Relaxed crystal structures

TiOF2 (P4/mmm), relaxed in r2SCAN:
{"group": "P4/mmm", "cell": {"a": 3.904, "c": 3.664}, "sites": [["Ti", "1a", 0, 0, 0], ["O", "1b", 0, 0, 0.5], ["F", "2f", 0, 0.5, 0]]}

Ti3O4F4 (Cmmm), relaxed in r2SCAN:
{"group": "Cmmm", "cell": {"a": 19.47, "b": 3.787, "c": 3.915}, "sites": [["Ti", "2a", 0, 0, 0], ["Ti", "4g", 0.1869, 0, 0], ["O", "4g", 0.0942, 0, 0], ["O", "4g", 0.2936, 0, 0], ["F", "2b", 0.5, 0, 0], ["F", "2d", 0, 0, 0.5], ["F", "4h", 0.1895, 0, 0.5]]}

TiOF2 (P2/m), relaxed in r2SCAN:
{"group": "P2/m", "cell": {"a": 5.379, "b": 3.88, "c": 8.485, "beta": 109.88}, "sites": [["Ti", "1a", 0, 0, 0], ["Ti", "2m", 0.6344, 0, 0.3333], ["O", "2m", 0.34, 0, 0.1572], ["O", "1g", 0.5, 0, 0.5], ["F", "1c", 0, 0, 0.5], ["F", "2m", 0.8562, 0, 0.1759], ["F", "1b", 0, 0.5, 0], ["F", "2n", 0.679, 0.5, 0.3321]]}

TiOF2 (Pm), relaxed in r2SCAN:
{"group": "Pm", "cell": {"a": 5.387, "b": 3.878, "c": 8.5, "beta": 109.68}, "sites": [["Ti", "1a", 0.017, 0, 0.013], ["Ti", "1a", 0.6427, 0, 0.3468], ["Ti", "1a", 0.3727, 0, 0.6802], ["O", "1a", 0.3426, 0, 0.1608], ["O", "1a", 0.6627, 0, 0.8451], ["O", "1a", 0.5011, 0, 0.5036], ["F", "1a", 0.0004, 0, 0.4999], ["F", "1a", 0.8546, 0, 0.177], ["F", "1a", 0.1441, 0, 0.8265], ["F", "1b", 0.0026, 0.5, 0.003], ["F", "1b", 0.6781, 0.5, 0.3361], ["F", "1b", 0.3209, 0.5, 0.6723]]}

TiOF2 (P1), relaxed in r2SCAN:
{"group": "P1", "cell": {"a": 5.383, "b": 5.457, "c": 6.582, "alpha": 90.72, "beta": 90.95, "gamma": 120.24}, "sites": [["Ti", "1a", 0.017, 0.012, 0.012], ["Ti", "1a", 0.6418, 0.3448, 0.3454], ["Ti", "1a", 0.3731, 0.6784, 0.6793], ["O", "1a", 0.3486, 0.1704, 0.1544], ["O", "1a", 0.6575, 0.8338, 0.8494], ["O", "1a", 0.5022, 0.505, 0.5014], ["F", "1a", 0.0001, 0.4985, 0.5], ["F", "1a", 0.8486, 0.1635, 0.1834], ["F", "1a", 0.1494, 0.8344, 0.8207], ["F", "1a", 0.8551, 0.669, 0.1691], ["F", "1a", 0.1485, 0.3345, 0.8364], ["F", "1a", 0.4989, 0.0044, 0.5041]]}

TiOF2 (Pm), relaxed in HSE06:
{"group": "Pm", "cell": {"a": 5.39, "b": 3.876, "c": 8.518, "beta": 109.52}, "sites": [["Ti", "1a", 0.021, 0, 0.015], ["Ti", "1a", 0.6406, 0, 0.3488], ["Ti", "1a", 0.3736, 0, 0.682], ["O", "1a", 0.3355, 0, 0.1602], ["O", "1a", 0.6607, 0, 0.8389], ["O", "1a", 0.4982, 0, 0.5005], ["F", "1a", -0.005, 0, 0.4956], ["F", "1a", 0.845, 0, 0.1702], ["F", "1a", 0.1464, 0, 0.8266], ["F", "1b", -0.0003, 0.5, 0], ["F", "1b", 0.6704, 0.5, 0.3332], ["F", "1b", 0.3199, 0.5, 0.6697]]}

Ti2O3F2 (Cmmm), relaxed in r2SCAN:
{"group": "Cmmm", "cell": {"a": 12.31, "b": 3.689, "c": 3.921}, "sites": [["Ti", "4g", 0.1466, 0, 0], ["O", "2a", 0, 0, 0], ["O", "4g", 0.3185, 0, 0], ["F", "4h", 0.151, 0, 0.5]]}

Ti3O4F4 (Pm), relaxed in r2SCAN:
{"group": "Pm", "cell": {"a": 3.737, "b": 3.9, "c": 10.249, "beta": 100.49}, "sites": [["Ti", "1a", 0.03, 0, 0], ["Ti", "1a", 0.1678, 0, 0.3595], ["Ti", "1a", 0.8193, 0, 0.6079], ["O", "1a", 0.475, 0, 0.9859], ["O", "1a", 0.0878, 0, 0.1898], ["O", "1a", 0.2767, 0, 0.5825], ["O", "1a", 0.6948, 0, 0.4137], ["F", "1a", 0.8783, 0, 0.7944], ["F", "1b", 0.9747, 0.5, 0.9895], ["F", "1b", 0.1768, 0.5, 0.3775], ["F", "1b", 0.7932, 0.5, 0.6168]]}

TiOF2 (P3121), relaxed in r2SCAN:
{"group": "P3_121", "cell": {"a": 5.41, "c": 6.542}, "sites": [["Ti", "3a", 0.302, 0, "1/3"], ["O", "3b", 0.8213, 0, "5/6"], ["F", "6c", 0.6856, 0.1876, 0.4836]]}

TiOF2 (C2), relaxed in r2SCAN:
{"group": "C2", "cell": {"a": 9.127, "b": 5.173, "c": 5.319, "beta": 123.75}, "sites": [["Ti", "4c", 0.2488, 0.995, 0.2215], ["O", "4c", 0.2089, 0.7199, -0.0043], ["F", "4c", 0.284, 0.2996, 0.4958], ["F", "2a", 0, 0.0908, 0], ["F", "2b", 0, 0.4261, 0.5]]}

TiOF2 (P-6m2), relaxed in r2SCAN:
{"group": "P-6m2", "cell": {"a": 7.355, "c": 3.878}, "sites": [["Ti", "3j", 0.4897, 0.5103, 0], ["O", "3j", 0.2135, 0.7865, 0], ["F", "3j", 0.7857, 0.2143, 0], ["F", "3k", 0.5059, 0.4941, 0.5]]}
